Relaxed structures from a DFT study of the reaction Ge2H6(g) → GeH3* + GeH3* (dissociative adsorption; GeH3 goes to the Si atom and GeH3 to the C atom) at the two atoms of one dimer (bare Si and bare C) on otherwise H-covered Si(001)-2×1

They can include metastable forms and reference structures, such as a clean host or a free molecule. Learned potentials proposed many of the starting structures, and made any amorphous part.

A slab (CGe2H52Si111), relaxed in r2SCAN+rVV10 with the first 64 atoms held:
166
Lattice="15.3748 0 0 0 15.3748 0 0 0 27.5" pbc="T T F"
H 1.922 0.789 6
H 5.766 0.789 6
H 9.609 0.789 6
H 13.453 0.789 6
H 1.922 3.055 6
H 5.766 3.055 6
H 9.609 3.055 6
H 13.453 3.055 6
H 1.922 4.633 6
H 5.766 4.633 6
H 9.609 4.633 6
H 13.453 4.633 6
H 1.922 6.899 6
H 5.766 6.899 6
H 9.609 6.899 6
H 13.453 6.899 6
H 1.922 8.476 6
H 5.766 8.476 6
H 9.609 8.476 6
H 13.453 8.476 6
H 1.922 10.742 6
H 5.766 10.742 6
H 9.609 10.742 6
H 13.453 10.742 6
H 1.922 12.32 6
H 5.766 12.32 6
H 9.609 12.32 6
H 13.453 12.32 6
H 1.922 14.586 6
H 5.766 14.586 6
H 9.609 14.586 6
H 13.453 14.586 6
Si 1.922 1.922 6.968
Si 5.766 1.922 6.968
Si 9.609 1.922 6.968
Si 13.453 1.922 6.968
Si 1.922 5.766 6.968
Si 5.766 5.766 6.968
Si 9.609 5.766 6.968
Si 13.453 5.766 6.968
Si 1.922 9.609 6.968
Si 5.766 9.609 6.968
Si 9.609 9.609 6.968
Si 13.453 9.609 6.968
Si 1.922 13.453 6.968
Si 5.766 13.453 6.968
Si 9.609 13.453 6.968
Si 13.453 13.453 6.968
Si 0 1.922 8.327
Si 3.844 1.922 8.327
Si 7.687 1.922 8.327
Si 11.531 1.922 8.327
Si 0 5.766 8.327
Si 3.844 5.766 8.327
Si 7.687 5.766 8.327
Si 11.531 5.766 8.327
Si 0 9.609 8.327
Si 3.844 9.609 8.327
Si 7.687 9.609 8.327
Si 11.531 9.609 8.327
Si 0 13.453 8.327
Si 3.844 13.453 8.327
Si 7.687 13.453 8.327
Si 11.531 13.453 8.327
Si 3.882 0 9.688
Si 7.664 0 9.694
Si 11.565 0 9.687
Si 15.341 0 9.687
Si 3.875 3.846 9.69
Si 7.642 3.839 9.674
Si 11.573 3.839 9.676
Si 15.328 3.851 9.697
Si 3.877 7.687 9.686
Si 7.656 7.687 9.674
Si 11.567 7.687 9.678
Si 15.349 7.687 9.677
Si 3.875 11.529 9.69
Si 7.642 11.536 9.674
Si 11.573 11.535 9.676
Si 15.328 11.524 9.697
Si 9.606 3.794 10.914
Si 9.606 7.688 10.938
Si 9.606 11.58 10.913
Si 1.924 0 10.959
Si 9.62 0 10.978
Si 1.917 3.847 10.962
Si 1.923 7.687 10.96
Si 1.917 11.528 10.961
Si 5.774 0 11.135
Si 13.45 0 11.132
Si 5.769 3.847 11.138
Si 5.773 7.687 11.121
Si 13.465 7.687 11.11
Si 5.769 11.527 11.138
Si 13.433 3.869 11.156
Si 13.434 11.506 11.157
Si 9.631 5.718 12.191
Si 9.631 9.657 12.192
Si 1.924 1.923 12.275
Si 9.622 1.924 12.286
Si 1.917 5.768 12.28
Si 1.917 9.606 12.28
Si 1.924 13.452 12.275
Si 9.623 13.451 12.286
Si 5.775 1.925 12.542
Si 13.45 1.929 12.531
Si 5.776 5.781 12.54
Si 5.776 9.593 12.539
Si 5.775 13.449 12.541
Si 13.449 13.445 12.532
Si 13.411 5.814 12.562
Si 13.41 9.56 12.562
Si 7.847 5.721 13.735
Si 7.847 9.652 13.735
Si 0.109 1.924 13.767
Si 3.735 1.923 13.772
Si 7.813 1.926 13.783
Si 11.431 1.978 13.786
Si 0.096 5.777 13.771
Si 3.736 5.769 13.773
Si 11.335 6.012 13.769
Si 11.334 9.363 13.769
Si 0.096 9.597 13.77
Si 3.736 9.606 13.773
Si 7.813 13.448 13.781
Si 11.431 13.395 13.788
Si 0.109 13.45 13.767
Si 3.736 13.452 13.771
C 10.705 7.687 14.344
Si 8.905 7.687 14.462
Si 0.715 0 14.986
Si 3.124 0 14.989
Si 8.426 -0.001 14.992
Si 10.834 0 14.985
Si 0.71 3.85 14.983
Si 3.121 3.846 14.989
Si 8.454 3.844 15.001
Si 10.854 3.974 14.983
Si 0.724 7.687 14.998
Si 3.129 7.687 14.998
Si 10.852 11.399 14.985
Si 0.711 11.524 14.984
Si 3.121 11.529 14.988
Si 8.452 11.531 15
H 0.182 0 16.381
H 3.657 0 16.384
H 11.356 0 16.384
H 0.18 3.845 16.38
H 3.652 3.847 16.384
H 7.891 3.888 16.384
H 11.36 3.905 16.389
H 0.19 7.687 16.394
H 3.674 7.687 16.388
H 8.475 7.658 16.367
H 0.181 11.529 16.38
H 3.653 11.528 16.384
H 7.886 11.49 16.381
H 11.354 11.467 16.393
H 7.894 15.373 16.388
H 11.892 6.419 17.148
H 12.006 8.92 17.086
Ge 11.424 7.711 17.796
Ge 9.026 7.818 17.843
H 8.476 9.159 18.317
H 8.368 6.687 18.628
H 11.862 7.726 19.261

A slab (CGe2H52Si111), relaxed in r2SCAN+rVV10 with the first 64 atoms held:
166
Lattice="15.3748 0 0 0 15.3748 0 0 0 27.5" pbc="T T F"
H 1.922 0.789 6
H 5.766 0.789 6
H 9.609 0.789 6
H 13.453 0.789 6
H 1.922 3.055 6
H 5.766 3.055 6
H 9.609 3.055 6
H 13.453 3.055 6
H 1.922 4.633 6
H 5.766 4.633 6
H 9.609 4.633 6
H 13.453 4.633 6
H 1.922 6.899 6
H 5.766 6.899 6
H 9.609 6.899 6
H 13.453 6.899 6
H 1.922 8.476 6
H 5.766 8.476 6
H 9.609 8.476 6
H 13.453 8.476 6
H 1.922 10.742 6
H 5.766 10.742 6
H 9.609 10.742 6
H 13.453 10.742 6
H 1.922 12.32 6
H 5.766 12.32 6
H 9.609 12.32 6
H 13.453 12.32 6
H 1.922 14.586 6
H 5.766 14.586 6
H 9.609 14.586 6
H 13.453 14.586 6
Si 1.922 1.922 6.968
Si 5.766 1.922 6.968
Si 9.609 1.922 6.968
Si 13.453 1.922 6.968
Si 1.922 5.766 6.968
Si 5.766 5.766 6.968
Si 9.609 5.766 6.968
Si 13.453 5.766 6.968
Si 1.922 9.609 6.968
Si 5.766 9.609 6.968
Si 9.609 9.609 6.968
Si 13.453 9.609 6.968
Si 1.922 13.453 6.968
Si 5.766 13.453 6.968
Si 9.609 13.453 6.968
Si 13.453 13.453 6.968
Si 0 1.922 8.327
Si 3.844 1.922 8.327
Si 7.687 1.922 8.327
Si 11.531 1.922 8.327
Si 0 5.766 8.327
Si 3.844 5.766 8.327
Si 7.687 5.766 8.327
Si 11.531 5.766 8.327
Si 0 9.609 8.327
Si 3.844 9.609 8.327
Si 7.687 9.609 8.327
Si 11.531 9.609 8.327
Si 0 13.453 8.327
Si 3.844 13.453 8.327
Si 7.687 13.453 8.327
Si 11.531 13.453 8.327
Si 3.882 0 9.688
Si 7.665 0 9.694
Si 11.566 0.001 9.686
Si 15.342 0 9.687
Si 3.875 3.846 9.69
Si 7.642 3.838 9.674
Si 11.573 3.839 9.675
Si 15.327 3.85 9.696
Si 3.877 7.688 9.686
Si 7.655 7.688 9.674
Si 11.566 7.688 9.678
Si 15.349 7.688 9.677
Si 3.876 11.528 9.691
Si 7.643 11.536 9.675
Si 11.572 11.535 9.676
Si 15.328 11.524 9.697
Si 9.607 3.794 10.912
Si 9.604 7.689 10.939
Si 9.607 11.579 10.915
Si 1.924 -0.001 10.959
Si 9.622 0.003 10.977
Si 1.916 3.845 10.959
Si 1.923 7.688 10.96
Si 1.918 11.527 10.962
Si 5.774 0 11.135
Si 13.451 0.001 11.131
Si 5.769 3.846 11.137
Si 5.773 7.69 11.123
Si 13.464 7.687 11.11
Si 5.769 11.526 11.139
Si 13.433 3.868 11.156
Si 13.433 11.505 11.156
Si 9.633 5.717 12.189
Si 9.629 9.657 12.197
Si 1.924 1.922 12.275
Si 9.624 1.925 12.288
Si 1.915 5.766 12.276
Si 1.918 9.606 12.282
Si 1.924 13.451 12.275
Si 9.627 13.453 12.282
Si 5.776 1.925 12.542
Si 13.449 1.93 12.531
Si 5.775 5.781 12.536
Si 5.778 9.594 12.546
Si 5.775 13.45 12.54
Si 13.45 13.446 12.528
Si 13.408 5.813 12.56
Si 13.408 9.56 12.561
Si 7.848 5.719 13.727
Si 7.849 9.65 13.746
Si 0.109 1.924 13.766
Si 3.736 1.922 13.771
Si 7.814 1.927 13.784
Si 11.432 1.98 13.79
Si 0.094 5.774 13.766
Si 3.734 5.765 13.767
Si 11.334 6.009 13.77
Si 11.334 9.362 13.773
Si 0.093 9.598 13.767
Si 3.736 9.605 13.781
Si 11.434 13.398 13.786
Si 0.108 13.452 13.765
Si 3.736 13.451 13.772
Si 7.816 13.455 13.774
C 10.703 7.686 14.344
Si 8.907 7.679 14.467
Si 0.715 0 14.985
Si 3.124 0 14.989
Si 8.428 0 14.991
Si 10.836 0 14.984
Si 0.71 3.85 14.982
Si 3.12 3.845 14.987
Si 8.454 3.845 15
Si 10.854 3.976 14.987
Si 0.716 7.685 14.992
Si 3.119 7.68 14.99
Si 10.86 11.403 14.983
Si 0.705 11.525 14.981
Si 3.113 11.531 14.989
Si 8.464 11.544 14.991
H 5.719 9.644 16.285
H 0.181 -0.001 16.38
H 3.657 0 16.384
H 0.181 3.845 16.379
H 3.652 3.851 16.383
H 7.889 3.896 16.382
H 11.359 3.925 16.393
H 8.405 7.487 16.366
H 0.186 7.684 16.388
H 3.649 7.665 16.386
H 0.176 11.531 16.378
H 3.634 11.538 16.39
H 7.907 11.531 16.377
H 11.363 11.461 16.391
H 7.894 15.369 16.386
H 11.357 15.373 16.384
H 9.502 9.371 17.47
Ge 8.351 8.394 17.661
Ge 6.179 9.418 17.72
H 5.206 8.49 18.433
H 6.264 10.748 18.455
H 8.644 7.452 18.826

A slab (CGe2H52Si111), relaxed in r2SCAN+rVV10 with the first 64 atoms held:
166
Lattice="15.3748 0 0 0 15.3748 0 0 0 27.5" pbc="T T F"
H 1.922 0.789 6
H 5.766 0.789 6
H 9.609 0.789 6
H 13.453 0.789 6
H 1.922 3.055 6
H 5.766 3.055 6
H 9.609 3.055 6
H 13.453 3.055 6
H 1.922 4.633 6
H 5.766 4.633 6
H 9.609 4.633 6
H 13.453 4.633 6
H 1.922 6.899 6
H 5.766 6.899 6
H 9.609 6.899 6
H 13.453 6.899 6
H 1.922 8.476 6
H 5.766 8.476 6
H 9.609 8.476 6
H 13.453 8.476 6
H 1.922 10.742 6
H 5.766 10.742 6
H 9.609 10.742 6
H 13.453 10.742 6
H 1.922 12.32 6
H 5.766 12.32 6
H 9.609 12.32 6
H 13.453 12.32 6
H 1.922 14.586 6
H 5.766 14.586 6
H 9.609 14.586 6
H 13.453 14.586 6
Si 1.922 1.922 6.968
Si 5.766 1.922 6.968
Si 9.609 1.922 6.968
Si 13.453 1.922 6.968
Si 1.922 5.766 6.968
Si 5.766 5.766 6.968
Si 9.609 5.766 6.968
Si 13.453 5.766 6.968
Si 1.922 9.609 6.968
Si 5.766 9.609 6.968
Si 9.609 9.609 6.968
Si 13.453 9.609 6.968
Si 1.922 13.453 6.968
Si 5.766 13.453 6.968
Si 9.609 13.453 6.968
Si 13.453 13.453 6.968
Si 0 1.922 8.327
Si 3.844 1.922 8.327
Si 7.687 1.922 8.327
Si 11.531 1.922 8.327
Si 0 5.766 8.327
Si 3.844 5.766 8.327
Si 7.687 5.766 8.327
Si 11.531 5.766 8.327
Si 0 9.609 8.327
Si 3.844 9.609 8.327
Si 7.687 9.609 8.327
Si 11.531 9.609 8.327
Si 0 13.453 8.327
Si 3.844 13.453 8.327
Si 7.687 13.453 8.327
Si 11.531 13.453 8.327
Si 3.882 0 9.689
Si 7.665 0 9.695
Si 11.565 0 9.688
Si 15.342 0 9.687
Si 3.876 3.846 9.69
Si 7.641 3.839 9.674
Si 11.575 3.838 9.673
Si 15.329 3.85 9.696
Si 3.877 7.688 9.687
Si 7.653 7.688 9.674
Si 11.565 7.688 9.677
Si 15.349 7.688 9.677
Si 3.875 11.529 9.69
Si 7.641 11.536 9.675
Si 11.573 11.536 9.674
Si 15.329 11.524 9.696
Si 9.609 3.789 10.907
Si 9.604 7.688 10.937
Si 9.607 11.583 10.911
Si 1.924 0 10.96
Si 9.621 0.001 10.981
Si 1.918 3.847 10.962
Si 1.923 7.688 10.962
Si 1.917 11.528 10.962
Si 5.774 -0.001 11.137
Si 13.45 0.001 11.132
Si 5.768 3.847 11.14
Si 5.772 7.688 11.125
Si 13.463 7.688 11.11
Si 5.767 11.527 11.14
Si 13.434 3.866 11.153
Si 13.433 11.509 11.153
Si 9.627 5.712 12.183
Si 9.624 9.661 12.191
Si 1.924 1.923 12.276
Si 9.623 1.925 12.289
Si 1.918 5.768 12.28
Si 1.918 9.608 12.282
Si 1.925 13.452 12.276
Si 9.623 13.451 12.287
Si 5.775 1.925 12.544
Si 13.45 1.93 12.532
Si 5.771 5.782 12.543
Si 5.772 9.594 12.545
Si 5.776 13.449 12.544
Si 13.45 13.446 12.531
Si 13.411 5.81 12.556
Si 13.41 9.565 12.557
Si 7.845 5.711 13.732
Si 7.84 9.66 13.743
Si 0.109 1.924 13.767
Si 3.735 1.924 13.774
Si 7.813 1.927 13.786
Si 11.432 1.981 13.79
Si 0.092 5.772 13.765
Si 3.732 5.77 13.781
Si 11.335 5.996 13.763
Si 11.336 9.379 13.766
Si 0.092 9.603 13.765
Si 3.732 9.604 13.784
Si 7.814 13.447 13.785
Si 11.432 13.397 13.787
Si 0.109 13.451 13.767
Si 3.735 13.451 13.774
C 10.688 7.687 14.305
Si 8.9 7.683 14.392
Si 0.715 0 14.986
Si 3.123 0 14.99
Si 8.427 0 14.993
Si 10.835 0.001 14.986
Si 0.709 3.85 14.985
Si 3.119 3.845 14.993
Si 8.451 3.843 15.009
Si 10.847 3.974 14.991
Si 0.701 7.687 14.987
Si 3.1 7.686 14.996
Si 10.854 11.405 14.99
Si 0.708 11.525 14.985
Si 3.118 11.53 14.994
Si 8.455 11.535 15.013
H 6.264 6.746 16.212
H 0.179 0 16.38
H 3.656 0 16.385
H 7.896 -0.001 16.389
H 11.358 0 16.385
H 0.176 3.845 16.379
H 3.651 3.847 16.388
H 7.883 3.897 16.389
H 11.365 3.932 16.393
H 0.168 7.687 16.382
H 3.596 7.686 16.403
H 0.174 11.53 16.379
H 3.647 11.532 16.391
H 7.891 11.493 16.394
H 11.377 11.457 16.389
H 6.039 9.187 16.514
Ge 6.463 7.893 17.204
H 9.479 9.206 17.349
H 9.515 6.743 17.651
Ge 8.749 8.022 17.974
H 5.544 7.658 18.399
H 8.73 8.209 19.49

A slab (CH46Si111), relaxed in r2SCAN+rVV10 with the first 64 atoms held:
158
Lattice="15.3748 0 0 0 15.3748 0 0 0 27.5" pbc="T T F"
H 1.922 0.789 6
H 5.766 0.789 6
H 9.609 0.789 6
H 13.453 0.789 6
H 1.922 3.055 6
H 5.766 3.055 6
H 9.609 3.055 6
H 13.453 3.055 6
H 1.922 4.633 6
H 5.766 4.633 6
H 9.609 4.633 6
H 13.453 4.633 6
H 1.922 6.899 6
H 5.766 6.899 6
H 9.609 6.899 6
H 13.453 6.899 6
H 1.922 8.476 6
H 5.766 8.476 6
H 9.609 8.476 6
H 13.453 8.476 6
H 1.922 10.742 6
H 5.766 10.742 6
H 9.609 10.742 6
H 13.453 10.742 6
H 1.922 12.32 6
H 5.766 12.32 6
H 9.609 12.32 6
H 13.453 12.32 6
H 1.922 14.586 6
H 5.766 14.586 6
H 9.609 14.586 6
H 13.453 14.586 6
Si 1.922 1.922 6.968
Si 5.766 1.922 6.968
Si 9.609 1.922 6.968
Si 13.453 1.922 6.968
Si 1.922 5.766 6.968
Si 5.766 5.766 6.968
Si 9.609 5.766 6.968
Si 13.453 5.766 6.968
Si 1.922 9.609 6.968
Si 5.766 9.609 6.968
Si 9.609 9.609 6.968
Si 13.453 9.609 6.968
Si 1.922 13.453 6.968
Si 5.766 13.453 6.968
Si 9.609 13.453 6.968
Si 13.453 13.453 6.968
Si 0 1.922 8.327
Si 3.844 1.922 8.327
Si 7.687 1.922 8.327
Si 11.531 1.922 8.327
Si 0 5.766 8.327
Si 3.844 5.766 8.327
Si 7.687 5.766 8.327
Si 11.531 5.766 8.327
Si 0 9.609 8.327
Si 3.844 9.609 8.327
Si 7.687 9.609 8.327
Si 11.531 9.609 8.327
Si 0 13.453 8.327
Si 3.844 13.453 8.327
Si 7.687 13.453 8.327
Si 11.531 13.453 8.327
Si 3.882 0 9.688
Si 7.665 0 9.694
Si 11.566 0 9.687
Si 15.342 0 9.687
Si 3.875 3.846 9.69
Si 7.642 3.839 9.674
Si 11.575 3.84 9.675
Si 15.328 3.851 9.697
Si 3.877 7.687 9.686
Si 7.653 7.687 9.673
Si 11.565 7.687 9.679
Si 15.348 7.687 9.677
Si 3.875 11.529 9.69
Si 7.643 11.536 9.674
Si 11.575 11.535 9.675
Si 15.328 11.524 9.697
Si 9.609 3.793 10.911
Si 9.602 7.687 10.938
Si 9.608 11.581 10.912
Si 1.924 0 10.959
Si 9.622 0 10.978
Si 1.917 3.847 10.961
Si 1.922 7.687 10.96
Si 1.917 11.528 10.961
Si 5.774 0 11.135
Si 13.451 0 11.132
Si 5.769 3.846 11.137
Si 5.773 7.687 11.124
Si 13.463 7.687 11.112
Si 5.769 11.528 11.137
Si 13.434 3.868 11.157
Si 13.434 11.506 11.157
Si 9.624 5.716 12.192
Si 9.624 9.658 12.192
Si 1.924 1.923 12.275
Si 9.624 1.924 12.286
Si 1.916 5.768 12.279
Si 1.916 9.607 12.279
Si 1.924 13.452 12.275
Si 9.624 13.451 12.286
Si 5.775 1.924 12.541
Si 13.451 1.929 12.532
Si 5.772 5.779 12.54
Si 5.773 9.595 12.54
Si 13.451 13.445 12.532
Si 5.775 13.45 12.541
Si 13.411 5.814 12.563
Si 13.411 9.561 12.564
Si 7.839 5.713 13.743
Si 7.839 9.661 13.743
Si 0.11 1.924 13.767
Si 3.736 1.923 13.772
Si 7.814 1.924 13.781
Si 11.432 1.978 13.788
Si 0.097 5.776 13.772
Si 3.733 5.768 13.773
Si 11.332 5.998 13.771
Si 11.332 9.377 13.771
Si 0.097 9.599 13.772
Si 3.733 9.607 13.774
Si 11.432 13.397 13.788
Si 0.11 13.451 13.767
Si 3.736 13.452 13.771
Si 7.814 13.45 13.781
C 10.679 7.687 14.32
Si 8.889 7.687 14.419
Si 0.716 0 14.986
Si 3.125 0 14.989
Si 8.427 0 14.992
Si 10.835 0 14.986
Si 0.711 3.849 14.985
Si 3.121 3.845 14.989
Si 8.451 3.835 15.007
Si 10.848 3.97 14.989
Si 0.724 7.687 14.998
Si 3.129 7.687 14.997
Si 10.848 11.405 14.989
Si 0.711 11.526 14.985
Si 3.121 11.53 14.989
Si 8.451 11.54 15.007
H 0.181 0 16.38
H 3.658 0 16.384
H 7.894 0 16.386
H 11.357 0 16.385
H 0.18 3.843 16.38
H 3.653 3.847 16.384
H 7.887 3.875 16.388
H 11.365 3.927 16.39
H 0.19 7.687 16.393
H 3.672 7.688 16.388
H 11.365 11.449 16.39
H 0.18 11.531 16.38
H 3.653 11.529 16.384
H 7.888 11.499 16.388

A slab (CGe2H52Si111), relaxed in r2SCAN+rVV10 with the first 64 atoms held:
166
Lattice="15.3748 0 0 0 15.3748 0 0 0 27.5" pbc="T T F"
H 1.922 0.789 6
H 5.766 0.789 6
H 9.609 0.789 6
H 13.453 0.789 6
H 1.922 3.055 6
H 5.766 3.055 6
H 9.609 3.055 6
H 13.453 3.055 6
H 1.922 4.633 6
H 5.766 4.633 6
H 9.609 4.633 6
H 13.453 4.633 6
H 1.922 6.899 6
H 5.766 6.899 6
H 9.609 6.899 6
H 13.453 6.899 6
H 1.922 8.476 6
H 5.766 8.476 6
H 9.609 8.476 6
H 13.453 8.476 6
H 1.922 10.742 6
H 5.766 10.742 6
H 9.609 10.742 6
H 13.453 10.742 6
H 1.922 12.32 6
H 5.766 12.32 6
H 9.609 12.32 6
H 13.453 12.32 6
H 1.922 14.586 6
H 5.766 14.586 6
H 9.609 14.586 6
H 13.453 14.586 6
Si 1.922 1.922 6.968
Si 5.766 1.922 6.968
Si 9.609 1.922 6.968
Si 13.453 1.922 6.968
Si 1.922 5.766 6.968
Si 5.766 5.766 6.968
Si 9.609 5.766 6.968
Si 13.453 5.766 6.968
Si 1.922 9.609 6.968
Si 5.766 9.609 6.968
Si 9.609 9.609 6.968
Si 13.453 9.609 6.968
Si 1.922 13.453 6.968
Si 5.766 13.453 6.968
Si 9.609 13.453 6.968
Si 13.453 13.453 6.968
Si 0 1.922 8.327
Si 3.844 1.922 8.327
Si 7.687 1.922 8.327
Si 11.531 1.922 8.327
Si 0 5.766 8.327
Si 3.844 5.766 8.327
Si 7.687 5.766 8.327
Si 11.531 5.766 8.327
Si 0 9.609 8.327
Si 3.844 9.609 8.327
Si 7.687 9.609 8.327
Si 11.531 9.609 8.327
Si 0 13.453 8.327
Si 3.844 13.453 8.327
Si 7.687 13.453 8.327
Si 11.531 13.453 8.327
Si 3.88 0 9.687
Si 7.661 0 9.691
Si 11.565 0 9.687
Si 15.341 0 9.687
Si 3.88 3.847 9.692
Si 7.652 3.843 9.682
Si 11.577 3.841 9.678
Si 15.332 3.851 9.697
Si 3.871 7.687 9.683
Si 7.634 7.687 9.662
Si 11.568 7.688 9.674
Si 15.35 7.687 9.675
Si 3.879 11.527 9.692
Si 7.649 11.533 9.681
Si 11.575 11.532 9.679
Si 15.331 11.524 9.696
Si 9.62 3.818 10.931
Si 9.59 7.687 10.904
Si 9.616 11.559 10.93
Si 1.923 0 10.959
Si 9.617 0 10.973
Si 1.92 3.848 10.962
Si 1.92 7.687 10.963
Si 1.919 11.526 10.963
Si 5.771 0 11.133
Si 13.45 0 11.133
Si 5.775 3.853 11.141
Si 5.76 7.688 11.118
Si 13.466 7.687 11.106
Si 5.774 11.522 11.142
Si 13.438 3.869 11.157
Si 13.437 11.505 11.156
Si 9.602 5.756 12.193
Si 9.59 9.62 12.191
Si 1.923 1.923 12.275
Si 9.618 1.927 12.284
Si 1.919 5.768 12.282
Si 1.915 9.606 12.283
Si 9.617 13.449 12.285
Si 1.923 13.451 12.275
Si 5.773 1.925 12.536
Si 13.449 1.931 12.533
Si 5.785 5.789 12.54
Si 5.783 9.586 12.542
Si 5.773 13.449 12.537
Si 13.45 13.444 12.533
Si 13.415 5.819 12.561
Si 13.414 9.556 12.559
Si 7.855 5.793 13.738
Si 11.321 6.011 13.746
Si 11.315 9.37 13.731
Si 7.85 9.581 13.747
Si 0.11 1.924 13.768
Si 3.736 1.923 13.77
Si 7.806 1.932 13.779
Si 11.426 1.981 13.782
Si 0.099 5.777 13.778
Si 3.743 5.769 13.771
Si 0.096 9.595 13.78
Si 3.74 9.605 13.77
Si 0.109 13.45 13.768
Si 7.807 13.442 13.78
Si 11.427 13.395 13.782
Si 3.735 13.451 13.77
C 10.794 7.693 14.611
Si 8.819 7.684 14.827
Si 0.716 -0.001 14.986
Si 3.125 0 14.988
Si 8.419 0 14.989
Si 10.828 0 14.986
Si 0.715 3.849 14.986
Si 3.126 3.847 14.987
Si 8.419 3.875 14.974
Si 10.822 3.983 14.967
Si 0.738 7.685 15.003
Si 3.14 7.686 14.994
Si 10.824 11.391 14.963
Si 0.712 11.525 14.987
Si 3.123 11.527 14.987
Si 8.421 11.5 14.978
H 13.137 8.14 16.158
H 0.181 -0.001 16.38
H 3.659 0 16.382
H 7.89 0 16.385
H 11.349 0 16.386
H 0.185 3.842 16.382
H 3.657 3.846 16.382
H 7.875 3.903 16.365
H 11.347 3.927 16.363
H 0.232 7.681 16.407
H 3.674 7.688 16.388
Ge 11.671 7.764 16.388
H 11.358 11.434 16.358
H 0.182 11.533 16.383
H 3.655 11.528 16.383
H 7.88 11.481 16.369
H 6.559 7.378 16.982
H 11.595 6.409 17.086
Ge 8.065 7.636 17.083
H 11.013 8.831 17.258
H 8.275 8.949 17.833
H 8.686 6.508 17.905

A slab (CGe2H52Si111), relaxed in r2SCAN+rVV10 with the first 64 atoms held:
166
Lattice="15.3748 0 0 0 15.3748 0 0 0 27.5" pbc="T T F"
H 1.922 0.789 6
H 5.766 0.789 6
H 9.609 0.789 6
H 13.453 0.789 6
H 1.922 3.055 6
H 5.766 3.055 6
H 9.609 3.055 6
H 13.453 3.055 6
H 1.922 4.633 6
H 5.766 4.633 6
H 9.609 4.633 6
H 13.453 4.633 6
H 1.922 6.899 6
H 5.766 6.899 6
H 9.609 6.899 6
H 13.453 6.899 6
H 1.922 8.476 6
H 5.766 8.476 6
H 9.609 8.476 6
H 13.453 8.476 6
H 1.922 10.742 6
H 5.766 10.742 6
H 9.609 10.742 6
H 13.453 10.742 6
H 1.922 12.32 6
H 5.766 12.32 6
H 9.609 12.32 6
H 13.453 12.32 6
H 1.922 14.586 6
H 5.766 14.586 6
H 9.609 14.586 6
H 13.453 14.586 6
Si 1.922 1.922 6.968
Si 5.766 1.922 6.968
Si 9.609 1.922 6.968
Si 13.453 1.922 6.968
Si 1.922 5.766 6.968
Si 5.766 5.766 6.968
Si 9.609 5.766 6.968
Si 13.453 5.766 6.968
Si 1.922 9.609 6.968
Si 5.766 9.609 6.968
Si 9.609 9.609 6.968
Si 13.453 9.609 6.968
Si 1.922 13.453 6.968
Si 5.766 13.453 6.968
Si 9.609 13.453 6.968
Si 13.453 13.453 6.968
Si 0 1.922 8.327
Si 3.844 1.922 8.327
Si 7.687 1.922 8.327
Si 11.531 1.922 8.327
Si 0 5.766 8.327
Si 3.844 5.766 8.327
Si 7.687 5.766 8.327
Si 11.531 5.766 8.327
Si 0 9.609 8.327
Si 3.844 9.609 8.327
Si 7.687 9.609 8.327
Si 11.531 9.609 8.327
Si 0 13.453 8.327
Si 3.844 13.453 8.327
Si 7.687 13.453 8.327
Si 11.531 13.453 8.327
Si 3.88 0 9.687
Si 7.661 0 9.691
Si 11.565 0 9.687
Si 15.341 0 9.687
Si 3.88 3.847 9.692
Si 7.652 3.842 9.682
Si 11.577 3.842 9.678
Si 15.332 3.851 9.697
Si 3.87 7.687 9.683
Si 7.634 7.687 9.662
Si 11.568 7.687 9.674
Si 15.35 7.687 9.675
Si 3.879 11.527 9.692
Si 7.65 11.533 9.681
Si 11.576 11.533 9.679
Si 15.332 11.524 9.697
Si 9.62 3.817 10.931
Si 9.59 7.687 10.904
Si 9.617 11.559 10.931
Si 1.923 0 10.959
Si 9.617 0 10.973
Si 1.92 3.848 10.963
Si 1.92 7.687 10.962
Si 1.919 11.526 10.963
Si 5.771 0 11.133
Si 13.45 0 11.133
Si 5.775 3.852 11.141
Si 5.76 7.687 11.118
Si 13.466 7.687 11.106
Si 5.774 11.522 11.141
Si 13.438 3.87 11.157
Si 13.437 11.505 11.156
Si 9.6 5.756 12.194
Si 9.591 9.619 12.191
Si 1.923 1.923 12.275
Si 9.617 1.926 12.284
Si 1.918 5.769 12.283
Si 1.915 9.606 12.283
Si 9.618 13.449 12.285
Si 1.923 13.451 12.275
Si 5.773 1.925 12.536
Si 13.45 1.931 12.533
Si 5.785 5.789 12.54
Si 5.783 9.586 12.541
Si 5.773 13.449 12.537
Si 13.45 13.444 12.533
Si 13.414 5.82 12.562
Si 13.414 9.556 12.56
Si 7.854 5.792 13.74
Si 11.32 6.01 13.745
Si 11.316 9.369 13.733
Si 7.85 9.581 13.745
Si 0.11 1.924 13.768
Si 3.736 1.923 13.77
Si 7.806 1.932 13.779
Si 11.426 1.981 13.781
Si 0.098 5.778 13.779
Si 3.743 5.77 13.771
Si 0.096 9.595 13.781
Si 3.74 9.605 13.769
Si 0.11 13.45 13.768
Si 7.807 13.442 13.78
Si 11.427 13.395 13.782
Si 3.736 13.451 13.77
C 10.793 7.692 14.612
Si 8.818 7.685 14.827
Si 0.716 0 14.986
Si 3.125 0 14.988
Si 8.419 0 14.989
Si 10.828 0.001 14.986
Si 0.714 3.849 14.986
Si 3.125 3.848 14.987
Si 8.419 3.874 14.975
Si 10.822 3.982 14.966
Si 0.739 7.686 15.004
Si 3.14 7.687 14.994
Si 10.824 11.391 14.963
Si 0.714 11.525 14.987
Si 3.124 11.527 14.987
Si 8.42 11.5 14.977
H 13.151 8.042 16.159
H 0.182 0 16.38
H 3.659 0 16.382
H 7.891 0 16.385
H 11.349 0.002 16.386
H 0.185 3.841 16.383
H 3.656 3.847 16.382
H 7.877 3.9 16.366
H 11.347 3.922 16.363
H 0.235 7.683 16.409
H 3.676 7.689 16.387
Ge 11.667 7.743 16.389
H 11.356 11.438 16.358
H 0.186 11.534 16.384
H 3.656 11.527 16.382
H 7.88 11.48 16.368
H 6.548 7.437 16.979
H 11.521 6.403 17.101
Ge 8.06 7.657 17.083
H 11.059 8.85 17.244
H 8.301 8.968 17.826
H 8.652 6.519 17.912
